Relaxed structures from a DFT study of Si in place of Al at the 180° domain wall on (10-10) in wurtzite AlN

They can include metastable forms and reference structures, such as a clean host or a free molecule. Learned potentials proposed many of the starting structures, and made any amorphous part.

The defect with the wall at one place (Al107N108Si, charge +1), relaxed in r2SCAN+rVV10:
216
Lattice="9.8285 0 0 0 9.4973 0 -0.001 1.5844 24.7418" pbc="T T T"
N 2.662 2.287 0.947
N 7.577 2.287 0.946
N 2.662 5.453 0.945
N 7.578 5.452 0.942
N 2.662 8.618 0.947
N 7.577 8.618 0.946
Al 4.591 2.287 0.962
Al 9.505 2.287 0.961
Al 4.591 5.453 0.96
Al 9.506 5.452 0.956
Al 4.591 8.618 0.962
Al 9.505 8.618 0.961
N 0.221 0.704 1.846
Al 2.117 0.704 1.84
N 5.136 0.704 1.847
Al 7.032 0.704 1.839
N 0.221 3.871 1.845
Al 2.117 3.87 1.839
N 5.136 3.87 1.846
Al 7.032 3.87 1.838
N 0.221 7.034 1.845
Al 2.117 7.035 1.839
N 5.136 7.035 1.846
Al 7.032 7.035 1.838
N 2.673 0.704 3.671
Al 4.575 0.704 3.682
N 7.588 0.704 3.671
Al 9.489 0.704 3.682
N 2.673 3.87 3.671
Al 4.575 3.87 3.682
N 7.588 3.87 3.67
Al 9.489 3.87 3.681
N 2.673 7.035 3.671
Al 4.575 7.035 3.682
N 7.588 7.035 3.67
Al 9.489 7.035 3.681
N 0.216 2.287 4.588
Al 2.118 2.287 4.581
N 5.13 2.287 4.588
Al 7.032 2.287 4.58
N 0.216 5.453 4.589
Al 2.118 5.453 4.581
N 5.13 5.453 4.589
Al 7.032 5.453 4.581
N 0.216 8.618 4.589
Al 2.118 8.618 4.581
N 5.13 8.618 4.589
Al 7.032 8.618 4.58
N 2.678 2.287 6.413
Al 4.574 2.287 6.423
N 7.592 2.287 6.413
Al 9.488 2.287 6.423
N 2.678 5.453 6.414
Al 4.574 5.453 6.424
N 7.592 5.453 6.413
Al 9.488 5.453 6.424
N 2.678 8.618 6.414
Al 4.574 8.618 6.424
N 7.592 8.618 6.413
Al 9.488 8.618 6.424
N 0.205 0.704 7.314
Al 2.134 0.704 7.302
N 5.12 0.704 7.313
Al 7.048 0.704 7.301
N 0.205 3.87 7.315
Al 2.134 3.87 7.302
N 5.12 3.87 7.313
Al 7.048 3.87 7.301
N 0.204 7.036 7.317
Al 2.133 7.036 7.303
N 5.12 7.036 7.315
Al 7.049 7.036 7.302
Al 0.305 0.705 9.217
N 2.233 0.705 9.215
Al 5.219 0.705 9.215
N 7.148 0.705 9.214
Al 0.305 3.87 9.217
N 2.233 3.87 9.215
Al 5.219 3.87 9.215
N 7.148 3.87 9.214
Al 0.304 7.036 9.22
N 2.232 7.036 9.217
Al 5.22 7.036 9.217
N 7.149 7.036 9.216
Al 2.78 2.287 10.094
N 4.676 2.287 10.114
Al 7.693 2.287 10.095
N 9.59 2.287 10.119
Al 2.779 5.453 10.095
N 4.676 5.453 10.115
Al 7.693 5.452 10.096
N 9.59 5.45 10.12
Al 2.779 8.619 10.095
N 4.676 8.619 10.115
Al 7.693 8.62 10.096
N 9.59 8.621 10.12
Al 0.326 2.287 11.939
N 2.225 2.287 11.94
Al 5.238 2.287 11.934
N 7.139 2.288 11.939
Al 0.323 5.451 11.94
N 2.223 5.451 11.941
Al 5.239 5.453 11.936
N 7.141 5.451 11.942
Al 0.323 8.621 11.94
N 2.223 8.621 11.941
Al 5.239 8.619 11.936
N 7.141 8.622 11.942
Al 2.78 3.87 12.839
Al 7.69 3.867 12.843
Al 2.779 7.036 12.84
Al 7.692 7.036 12.842
Al 2.78 10.202 12.839
Al 7.69 10.205 12.844
N 4.683 3.869 12.857
N 9.595 3.861 12.874
N 4.682 7.036 12.852
N 9.596 7.036 12.854
N 4.683 10.203 12.857
N 9.595 10.212 12.874
Al 0.329 3.888 14.683
N 2.221 3.87 14.683
Al 5.237 3.87 14.675
N 7.148 3.861 14.688
Al 0.324 7.037 14.667
N 2.226 7.036 14.681
Al 5.238 7.036 14.67
N 7.14 7.036 14.681
Al 0.328 10.185 14.683
N 2.22 10.203 14.684
Al 5.237 10.203 14.675
N 7.148 10.212 14.688
Al 2.773 2.288 15.566
N 4.665 2.288 15.601
Al 7.676 2.288 15.605
Al 2.787 5.457 15.584
N 4.687 5.452 15.592
Al 7.69 5.455 15.585
N 9.594 5.455 15.591
Al 2.787 8.616 15.585
N 4.687 8.621 15.592
Al 7.69 8.618 15.585
N 9.594 8.617 15.591
N 9.623 2.288 15.711
Si 0.34 2.288 17.415
N 2.12 2.288 17.416
Al 5.23 2.288 17.416
N 7.12 2.288 17.416
N 7.15 5.445 17.422
Al 0.327 5.459 17.395
N 2.219 5.452 17.416
Al 5.238 5.452 17.415
Al 0.327 8.615 17.396
N 2.219 8.621 17.416
Al 5.238 8.621 17.415
N 7.151 8.628 17.422
N 9.623 3.769 18.267
Al 2.772 3.889 18.34
N 4.664 3.862 18.322
Al 7.676 3.855 18.321
Al 2.784 7.037 18.332
N 4.686 7.036 18.324
Al 7.689 7.037 18.334
N 9.596 7.036 18.322
Al 2.772 10.186 18.339
N 4.664 10.21 18.322
Al 7.676 10.218 18.321
N 9.623 10.304 18.268
N 7.147 3.868 20.14
N 7.146 10.205 20.14
Al 0.327 3.854 20.171
N 2.22 3.867 20.15
Al 5.235 3.869 20.159
Al 0.326 7.036 20.157
N 2.227 7.036 20.151
Al 5.235 7.037 20.161
N 7.138 7.037 20.152
Al 0.327 10.22 20.172
N 2.22 10.206 20.15
Al 5.234 10.204 20.159
N 9.595 5.444 21.042
N 9.595 8.629 21.042
Al 2.788 2.288 21.074
N 4.686 2.288 21.065
Al 7.69 2.288 21.071
N 9.592 2.288 21.067
Al 2.783 5.455 21.07
N 4.683 5.45 21.062
Al 7.692 5.454 21.064
Al 2.783 8.618 21.07
N 4.683 8.623 21.062
Al 7.691 8.619 21.064
Al 0.323 2.288 22.916
N 2.218 2.288 22.889
Al 5.236 2.288 22.912
N 7.132 2.288 22.888
Al 0.321 5.451 22.903
N 2.216 5.453 22.886
Al 5.237 5.453 22.908
N 7.134 5.452 22.884
Al 0.321 8.622 22.903
N 2.216 8.62 22.886
Al 5.237 8.62 22.908
N 7.134 8.621 22.884
Al 2.762 3.872 23.79
N 4.69 3.871 23.788
Al 7.675 3.871 23.789
N 9.603 3.872 23.785
Al 2.761 7.037 23.787
N 4.69 7.037 23.785
Al 7.674 7.037 23.784
N 9.602 7.037 23.776
Al 2.762 10.202 23.79
N 4.69 10.202 23.788
Al 7.675 10.202 23.789
N 9.603 10.201 23.785

The defect with the wall at one place (Al107N108Si, charge +1), relaxed in r2SCAN+rVV10:
216
Lattice="9.8285 0 0 0 9.4973 0 -0.001 1.5844 24.7418" pbc="T T T"
N 2.674 2.286 0.961
Al 4.604 2.286 0.961
N 7.591 2.286 0.961
Al 9.519 2.286 0.964
N 2.675 5.452 0.958
Al 4.604 5.452 0.959
N 7.59 5.452 0.959
Al 9.518 5.452 0.961
N 2.675 8.617 0.958
Al 4.604 8.617 0.96
N 7.59 8.617 0.959
Al 9.518 8.617 0.961
Al 2.13 0.702 1.84
Al 7.044 0.703 1.839
Al 2.13 3.87 1.84
Al 7.044 3.869 1.839
Al 2.13 7.035 1.839
Al 7.043 7.035 1.838
N 0.233 0.7 1.864
N 5.148 0.702 1.859
N 0.233 3.871 1.863
N 5.147 3.869 1.859
N 0.233 7.035 1.863
N 5.147 7.035 1.858
N 2.682 0.701 3.686
Al 4.584 0.703 3.68
N 7.6 0.701 3.685
Al 9.5 0.701 3.684
N 2.682 3.871 3.686
Al 4.584 3.869 3.68
N 7.6 3.871 3.685
Al 9.5 3.871 3.684
N 2.684 7.035 3.683
Al 4.585 7.035 3.678
N 7.598 7.035 3.684
Al 9.497 7.035 3.682
N 0.227 2.286 4.598
Al 2.131 2.286 4.586
N 5.141 2.286 4.596
Al 7.044 2.286 4.584
N 0.227 5.462 4.618
Al 2.133 5.455 4.588
N 5.14 5.453 4.601
Al 7.043 5.452 4.583
N 0.227 8.608 4.618
Al 2.133 8.614 4.588
N 5.139 8.617 4.601
Al 7.043 8.618 4.583
N 2.683 2.286 6.425
Al 4.585 2.286 6.414
N 7.596 2.286 6.425
Al 9.499 2.287 6.411
Al 9.494 5.435 6.427
N 2.675 5.462 6.432
Al 4.586 5.453 6.419
N 7.602 5.453 6.428
N 2.675 8.608 6.432
Al 4.586 8.617 6.419
N 7.602 8.617 6.428
Al 9.494 8.636 6.427
N 0.229 0.705 7.336
Al 2.133 0.705 7.33
N 5.135 0.702 7.336
Al 7.036 0.707 7.329
N 0.229 3.868 7.336
Al 2.133 3.868 7.33
N 5.135 3.871 7.336
Al 7.036 3.866 7.329
Al 2.147 7.035 7.349
N 5.158 7.035 7.346
Al 7.05 7.035 7.311
N 0.2 7.035 7.455
Al 9.495 0.709 9.14
Al 9.495 3.865 9.141
N 2.672 0.695 9.166
Al 4.585 0.702 9.159
N 7.603 0.702 9.161
N 2.672 3.878 9.166
Al 4.585 3.871 9.159
N 7.603 3.871 9.161
N 2.702 7.035 9.161
Al 4.593 7.035 9.16
N 7.702 7.036 9.161
Si 9.483 7.036 9.16
N 0.2 5.554 10.012
N 0.199 8.517 10.012
N 0.226 2.286 10.067
Al 2.133 2.287 10.079
N 5.136 2.286 10.069
Al 7.039 2.287 10.077
Al 7.05 5.436 10.084
Al 2.147 5.468 10.066
N 5.157 5.46 10.067
Al 2.146 8.603 10.066
N 5.158 8.61 10.067
Al 7.05 8.636 10.085
N 2.684 2.287 11.897
Al 4.587 2.286 11.906
N 7.596 2.286 11.896
Al 9.496 2.287 11.902
N 2.676 5.455 11.885
Al 4.588 5.454 11.904
N 7.602 5.455 11.896
Al 9.495 5.47 11.917
N 2.676 8.616 11.885
Al 4.588 8.617 11.904
N 7.602 8.615 11.895
Al 9.495 8.601 11.917
N 0.227 3.879 12.787
Al 2.131 3.869 12.809
N 5.139 3.873 12.807
Al 7.039 3.868 12.815
N 0.23 7.035 12.812
Al 2.132 7.035 12.816
N 5.136 7.035 12.81
Al 7.035 7.035 12.819
N 0.227 10.192 12.787
Al 2.131 10.201 12.809
N 5.139 10.198 12.807
Al 7.039 10.203 12.816
N 2.688 3.871 14.629
N 7.606 3.87 14.631
Al 9.501 3.872 14.648
N 2.69 7.035 14.633
N 7.604 7.035 14.634
N 2.688 10.199 14.629
N 7.606 10.2 14.631
Al 9.501 10.199 14.648
Al 4.585 3.87 14.653
Al 4.586 7.035 14.658
Al 9.499 7.035 14.661
Al 4.585 10.2 14.653
N 0.22 2.287 15.521
Al 2.148 2.287 15.529
N 5.132 2.287 15.53
Al 7.061 2.287 15.532
N 0.219 5.452 15.53
Al 2.147 5.452 15.534
N 5.132 5.452 15.533
Al 7.06 5.452 15.535
N 0.219 8.619 15.53
Al 2.147 8.619 15.534
N 5.132 8.619 15.533
Al 7.06 8.619 15.535
Al 0.316 2.287 17.442
N 2.245 2.287 17.429
Al 5.232 2.287 17.447
N 7.161 2.287 17.431
Al 0.317 5.452 17.447
N 2.246 5.452 17.432
Al 5.231 5.452 17.449
N 7.16 5.452 17.433
Al 0.317 8.619 17.448
N 2.246 8.618 17.433
Al 5.231 8.619 17.449
N 7.16 8.618 17.434
Al 2.791 3.869 18.325
N 4.687 3.869 18.333
Al 7.705 3.869 18.326
N 9.602 3.869 18.331
Al 2.791 7.035 18.326
N 4.687 7.035 18.334
Al 7.705 7.035 18.326
N 9.602 7.035 18.332
Al 2.791 10.202 18.325
N 4.687 10.202 18.333
Al 7.705 10.202 18.326
N 9.602 10.202 18.331
Al 0.333 3.869 20.168
N 2.235 3.869 20.157
Al 5.247 3.87 20.168
N 7.149 3.87 20.157
Al 0.333 7.036 20.168
N 2.235 7.036 20.157
Al 5.248 7.036 20.169
N 7.149 7.036 20.158
Al 0.333 10.202 20.168
N 2.235 10.202 20.157
Al 5.247 10.202 20.168
N 7.149 10.202 20.157
Al 2.79 2.287 21.067
N 4.692 2.287 21.075
Al 7.705 2.287 21.067
N 9.606 2.287 21.075
Al 2.79 5.452 21.067
N 4.692 5.452 21.075
Al 7.705 5.452 21.067
N 9.606 5.452 21.075
Al 2.79 8.619 21.067
N 4.692 8.619 21.075
Al 7.705 8.619 21.067
N 9.606 8.619 21.074
Al 0.334 2.287 22.91
N 2.23 2.287 22.899
Al 5.248 2.287 22.91
N 7.144 2.288 22.9
Al 0.334 5.453 22.91
N 2.23 5.453 22.899
Al 5.248 5.452 22.91
N 7.145 5.452 22.9
Al 0.334 8.619 22.909
N 2.23 8.619 22.899
Al 5.248 8.619 22.91
N 7.144 8.619 22.899
Al 2.774 3.87 23.788
N 4.702 3.87 23.801
Al 7.689 3.87 23.789
N 9.618 3.87 23.803
Al 2.774 7.036 23.787
N 4.703 7.036 23.799
Al 7.688 7.036 23.788
N 9.618 7.036 23.8
Al 2.774 10.202 23.787
N 4.703 10.202 23.799
Al 7.688 10.201 23.788
N 9.617 10.201 23.801

The defect with the wall at one place (Al107N108Si, charge +1), relaxed in r2SCAN+rVV10:
216
Lattice="9.8285 0 0 0 9.4973 0 -0.001 1.5844 24.7418" pbc="T T T"
N 2.662 2.287 0.953
Al 4.591 2.287 0.959
N 7.577 2.287 0.952
Al 9.505 2.287 0.959
N 2.662 5.453 0.953
Al 4.591 5.453 0.958
N 7.577 5.452 0.952
Al 9.506 5.453 0.959
N 2.662 8.619 0.952
Al 4.591 8.619 0.958
N 7.577 8.619 0.952
Al 9.506 8.619 0.958
Al 2.117 0.704 1.836
Al 7.031 0.704 1.836
Al 2.117 3.87 1.837
Al 7.031 3.87 1.837
Al 2.117 7.036 1.836
Al 7.031 7.036 1.835
N 0.221 0.704 1.853
N 5.135 0.704 1.853
N 0.221 3.87 1.855
N 5.135 3.87 1.854
N 0.221 7.036 1.853
N 5.135 7.036 1.852
N 2.672 0.704 3.678
Al 4.574 0.704 3.679
N 7.587 0.704 3.677
Al 9.488 0.704 3.68
N 2.672 3.87 3.679
Al 4.574 3.87 3.68
N 7.587 3.87 3.679
Al 9.489 3.87 3.683
N 2.672 7.036 3.677
Al 4.574 7.036 3.679
N 7.587 7.036 3.676
Al 9.488 7.036 3.68
N 0.215 2.285 4.599
Al 2.117 2.286 4.579
N 5.129 2.286 4.595
Al 7.03 2.287 4.578
N 0.215 5.455 4.599
Al 2.116 5.454 4.579
N 5.129 5.454 4.595
Al 7.031 5.454 4.578
N 0.216 8.619 4.598
Al 2.118 8.619 4.578
N 5.128 8.619 4.595
Al 7.029 8.619 4.575
N 2.675 2.284 6.421
Al 4.573 2.286 6.422
N 7.591 2.286 6.42
Al 9.485 2.286 6.425
N 2.675 5.457 6.421
Al 4.573 5.455 6.422
N 7.591 5.455 6.42
Al 9.486 5.454 6.425
N 2.676 8.619 6.422
Al 4.574 8.619 6.422
N 7.591 8.619 6.415
Al 9.484 8.619 6.42
N 0.196 0.697 7.336
Al 2.13 0.703 7.301
N 5.121 0.703 7.321
Al 7.049 0.702 7.297
N 0.205 3.87 7.317
Al 2.135 3.87 7.299
N 5.117 3.87 7.315
Al 7.045 3.87 7.297
N 0.196 7.044 7.336
Al 2.13 7.038 7.301
N 5.121 7.037 7.321
Al 7.049 7.039 7.297
Al 0.309 0.721 9.227
N 2.225 0.704 9.222
Al 5.223 0.704 9.216
N 7.162 0.694 9.219
Al 0.306 3.871 9.21
N 2.234 3.871 9.217
Al 5.22 3.871 9.212
N 7.147 3.871 9.215
Al 0.309 7.021 9.227
N 2.225 7.037 9.222
Al 5.223 7.038 9.216
N 7.162 7.047 9.219
Al 2.786 2.291 10.094
N 4.681 2.285 10.111
Al 7.69 2.289 10.093
N 9.586 2.29 10.112
Al 2.786 5.451 10.094
N 4.681 5.456 10.111
Al 7.69 5.452 10.093
N 9.587 5.451 10.112
Al 2.774 8.619 10.075
N 4.66 8.619 10.12
Al 7.678 8.619 10.115
N 9.618 8.619 10.233
Al 0.329 2.293 11.917
N 2.219 2.286 11.933
Al 5.239 2.286 11.936
N 7.15 2.279 11.937
Al 0.329 5.448 11.917
N 2.219 5.455 11.933
Al 5.239 5.455 11.936
N 7.149 5.463 11.937
Si 0.343 8.619 11.938
N 2.121 8.619 11.934
Al 5.232 8.619 11.937
N 7.12 8.619 11.931
Al 2.782 3.87 12.848
N 4.685 3.871 12.84
Al 7.687 3.871 12.849
N 9.595 3.87 12.839
N 4.664 7.045 12.838
Al 7.675 7.052 12.836
N 9.623 7.137 12.785
N 9.623 10.101 12.785
N 4.664 10.194 12.838
Al 7.674 10.187 12.837
Al 2.771 7.018 12.856
Al 2.771 10.22 12.856
Al 0.327 3.871 14.673
N 2.227 3.871 14.668
Al 5.236 3.871 14.676
N 7.139 3.871 14.668
N 2.22 7.04 14.667
Al 5.236 7.038 14.675
N 7.147 7.039 14.656
Al 0.329 7.053 14.688
Al 0.329 10.186 14.688
N 2.22 10.199 14.667
Al 5.236 10.201 14.675
N 7.147 10.2 14.656
Al 2.781 2.289 15.591
N 4.683 2.285 15.578
Al 7.689 2.288 15.585
N 9.595 2.279 15.559
Al 2.781 5.452 15.591
N 4.683 5.457 15.578
Al 7.689 5.454 15.585
N 9.595 5.463 15.559
Al 2.786 8.62 15.595
N 4.686 8.62 15.581
Al 7.688 8.62 15.592
N 9.592 8.62 15.583
Al 0.32 2.286 17.413
N 2.222 2.287 17.406
Al 5.236 2.287 17.418
N 7.14 2.286 17.404
Al 0.32 5.457 17.413
N 2.222 5.455 17.406
Al 5.236 5.455 17.418
N 7.14 5.455 17.404
Al 0.322 8.62 17.425
N 2.224 8.62 17.408
Al 5.235 8.62 17.422
N 7.138 8.62 17.407
Al 2.777 3.871 18.329
N 4.681 3.871 18.321
Al 7.691 3.871 18.327
N 9.594 3.871 18.312
Al 2.778 7.036 18.332
N 4.681 7.036 18.324
Al 7.691 7.037 18.331
N 9.594 7.036 18.321
Al 2.778 10.203 18.332
N 4.681 10.203 18.324
Al 7.691 10.203 18.331
N 9.594 10.203 18.321
N 2.222 3.871 20.149
N 7.137 3.871 20.149
Al 0.318 3.871 20.156
Al 5.233 3.871 20.16
Al 0.319 7.036 20.161
N 2.222 7.037 20.152
Al 5.233 7.037 20.162
N 7.137 7.037 20.151
Al 0.319 10.204 20.161
N 2.222 10.203 20.152
Al 5.233 10.203 20.162
N 7.137 10.203 20.151
Al 2.779 2.289 21.066
N 4.679 2.289 21.068
Al 7.693 2.289 21.066
N 9.594 2.289 21.066
Al 2.779 5.453 21.067
N 4.679 5.454 21.068
Al 7.693 5.454 21.066
N 9.594 5.453 21.066
Al 2.779 8.62 21.067
N 4.68 8.62 21.068
Al 7.693 8.62 21.067
N 9.594 8.62 21.067
Al 0.32 2.289 22.906
N 2.217 2.289 22.892
Al 5.235 2.289 22.907
N 7.131 2.289 22.892
Al 0.32 5.454 22.906
N 2.217 5.454 22.892
Al 5.235 5.454 22.907
N 7.131 5.454 22.892
Al 0.321 8.62 22.907
N 2.217 8.62 22.893
Al 5.235 8.62 22.907
N 7.131 8.62 22.893
Al 2.761 3.871 23.786
N 4.689 3.871 23.794
Al 7.675 3.872 23.786
N 9.604 3.871 23.793
Al 2.761 7.037 23.786
N 4.689 7.037 23.793
Al 7.675 7.037 23.786
N 9.604 7.037 23.793
Al 2.761 10.203 23.786
N 4.69 10.203 23.793
Al 7.675 10.203 23.785
N 9.604 10.203 23.792

The defect with the wall at one place (Al107N108Si, charge +1), relaxed in r2SCAN+rVV10:
216
Lattice="9.8285 0 0 0 9.4973 0 -0.001 1.5844 24.7418" pbc="T T T"
N 2.663 2.287 0.953
Al 4.592 2.287 0.958
N 7.577 2.287 0.953
Al 9.506 2.287 0.959
N 2.663 5.452 0.953
Al 4.592 5.452 0.958
N 7.578 5.452 0.952
Al 9.506 5.452 0.959
N 2.663 8.618 0.952
Al 4.592 8.618 0.958
N 7.577 8.618 0.952
Al 9.506 8.618 0.958
Al 2.118 0.704 1.837
Al 7.032 0.704 1.836
Al 2.117 3.87 1.838
Al 7.032 3.87 1.838
Al 2.118 7.036 1.837
Al 7.032 7.036 1.836
N 0.221 0.704 1.854
N 5.135 0.704 1.852
N 0.221 3.87 1.856
N 5.136 3.87 1.853
N 0.221 7.036 1.854
N 5.135 7.035 1.852
N 2.672 0.704 3.678
Al 4.573 0.704 3.677
N 7.587 0.704 3.677
Al 9.487 0.703 3.679
N 2.672 3.87 3.68
Al 4.574 3.87 3.678
N 7.588 3.87 3.679
Al 9.488 3.87 3.683
N 2.672 7.036 3.678
Al 4.573 7.036 3.677
N 7.587 7.036 3.677
Al 9.487 7.036 3.679
N 0.215 2.284 4.6
Al 2.119 2.286 4.583
N 5.129 2.287 4.593
Al 7.033 2.287 4.582
N 0.215 5.456 4.6
Al 2.119 5.454 4.583
N 5.129 5.453 4.593
Al 7.034 5.453 4.582
N 0.215 8.618 4.6
Al 2.119 8.619 4.582
N 5.129 8.618 4.593
Al 7.032 8.618 4.58
N 2.669 2.285 6.424
Al 4.575 2.287 6.414
N 7.587 2.285 6.423
Al 9.49 2.284 6.422
N 2.669 5.455 6.424
Al 4.575 5.453 6.414
N 7.587 5.455 6.423
Al 9.49 5.456 6.422
N 2.67 8.619 6.423
Al 4.575 8.619 6.414
N 7.584 8.619 6.42
Al 9.486 8.619 6.419
Al 2.115 0.703 7.321
N 5.126 0.704 7.337
Al 7.027 0.704 7.318
N 0.215 3.87 7.338
Al 2.115 3.87 7.32
N 5.127 3.87 7.334
Al 7.028 3.87 7.318
Al 2.114 7.038 7.321
N 5.126 7.036 7.337
Al 7.027 7.037 7.318
N 0.213 0.693 7.361
N 0.213 7.047 7.361
N 2.668 0.701 9.167
Al 4.57 0.709 9.159
N 7.59 0.698 9.162
Al 9.477 0.717 9.178
N 2.678 3.87 9.16
Al 4.576 3.87 9.16
N 7.59 3.87 9.157
Al 9.483 3.87 9.157
N 2.668 7.04 9.167
Al 4.57 7.032 9.159
N 7.59 7.043 9.162
Al 9.477 7.024 9.179
Al 2.136 2.292 10.043
Al 7.045 2.288 10.039
Al 2.135 5.448 10.043
Al 7.045 5.453 10.039
Al 2.159 8.619 10.041
Al 7.022 8.619 10.035
N 0.204 2.289 10.055
N 5.119 2.286 10.056
N 0.204 5.451 10.055
N 5.119 5.454 10.056
N 5.091 8.619 10.057
N 0.194 8.619 10.174
Al 0.305 2.29 11.941
Al 0.305 5.45 11.941
N 7.13 8.619 11.938
N 2.224 2.285 11.957
Al 5.223 2.286 11.956
N 7.164 2.278 11.952
N 2.223 5.455 11.957
Al 5.223 5.455 11.956
N 7.164 5.463 11.952
Si 0.356 8.619 11.955
N 2.144 8.619 11.986
Al 5.223 8.619 11.957
Al 2.783 3.87 12.843
N 4.68 3.87 12.843
Al 7.689 3.87 12.842
N 9.589 3.87 12.845
N 4.663 7.044 12.841
Al 7.682 7.056 12.822
N 9.62 7.141 12.782
N 9.62 10.097 12.782
N 4.663 10.195 12.841
Al 7.681 10.182 12.822
Al 2.779 7.014 12.861
Al 2.779 10.224 12.861
Al 0.331 3.87 14.678
N 2.229 3.87 14.67
Al 5.239 3.87 14.681
N 7.139 3.87 14.667
N 2.222 7.038 14.673
Al 5.243 7.038 14.679
N 7.152 7.04 14.651
Al 0.332 7.053 14.693
Al 0.332 10.185 14.693
N 2.222 10.2 14.673
Al 5.244 10.201 14.679
N 7.152 10.199 14.651
Al 2.782 2.29 15.593
N 4.685 2.284 15.579
Al 7.69 2.288 15.582
N 9.597 2.278 15.559
Al 2.782 5.451 15.593
N 4.685 5.457 15.579
Al 7.69 5.453 15.582
N 9.597 5.463 15.559
Al 2.787 8.619 15.596
N 4.689 8.619 15.581
Al 7.69 8.619 15.588
N 9.595 8.619 15.584
Al 0.321 2.285 17.414
N 2.223 2.287 17.408
Al 5.238 2.287 17.419
N 7.142 2.286 17.403
Al 0.321 5.456 17.414
N 2.223 5.454 17.408
Al 5.238 5.455 17.419
N 7.142 5.455 17.403
Al 0.324 8.619 17.427
N 2.226 8.619 17.41
Al 5.238 8.619 17.423
N 7.14 8.619 17.406
Al 2.779 3.871 18.33
N 4.682 3.871 18.321
Al 7.692 3.871 18.326
N 9.596 3.871 18.313
Al 2.78 7.036 18.333
N 4.682 7.036 18.324
Al 7.693 7.036 18.33
N 9.596 7.036 18.322
Al 2.78 10.203 18.333
N 4.682 10.203 18.324
Al 7.693 10.202 18.33
N 9.596 10.203 18.322
N 7.139 3.871 20.148
Al 0.319 3.871 20.157
N 2.223 3.871 20.15
Al 5.234 3.871 20.16
Al 0.32 7.036 20.161
N 2.223 7.037 20.152
Al 5.234 7.036 20.162
N 7.138 7.037 20.151
Al 0.32 10.203 20.161
N 2.223 10.203 20.152
Al 5.234 10.203 20.162
N 7.138 10.202 20.151
Al 2.78 2.288 21.067
N 4.681 2.289 21.068
Al 7.694 2.288 21.066
N 9.595 2.289 21.066
Al 2.78 5.453 21.067
N 4.681 5.453 21.068
Al 7.694 5.453 21.066
N 9.595 5.453 21.066
Al 2.78 8.62 21.068
N 4.681 8.62 21.068
Al 7.694 8.62 21.067
N 9.595 8.619 21.067
Al 0.321 2.289 22.906
N 2.217 2.288 22.893
Al 5.236 2.288 22.907
N 7.132 2.289 22.892
Al 0.321 5.453 22.906
N 2.217 5.454 22.893
Al 5.236 5.454 22.907
N 7.132 5.454 22.892
Al 0.321 8.62 22.907
N 2.218 8.62 22.893
Al 5.236 8.62 22.907
N 7.132 8.62 22.893
Al 2.761 3.871 23.787
N 4.69 3.871 23.793
Al 7.676 3.871 23.786
N 9.605 3.871 23.794
Al 2.761 7.037 23.786
N 4.69 7.037 23.793
Al 7.676 7.037 23.786
N 9.605 7.036 23.793
Al 2.761 10.203 23.786
N 4.69 10.203 23.793
Al 7.676 10.203 23.786
N 9.605 10.203 23.793
